Relaxed crystal structures

Zn2TeS (P-4m2), relaxed in r2SCAN+rVV10:
{"group": "P-4m2", "cell": {"a": 4.061, "c": 5.699}, "sites": [["Zn", "2g", 0, 0.5, 0.2183], ["S", "1a", 0, 0, 0], ["Te", "1c", 0.5, 0.5, 0.5]]}
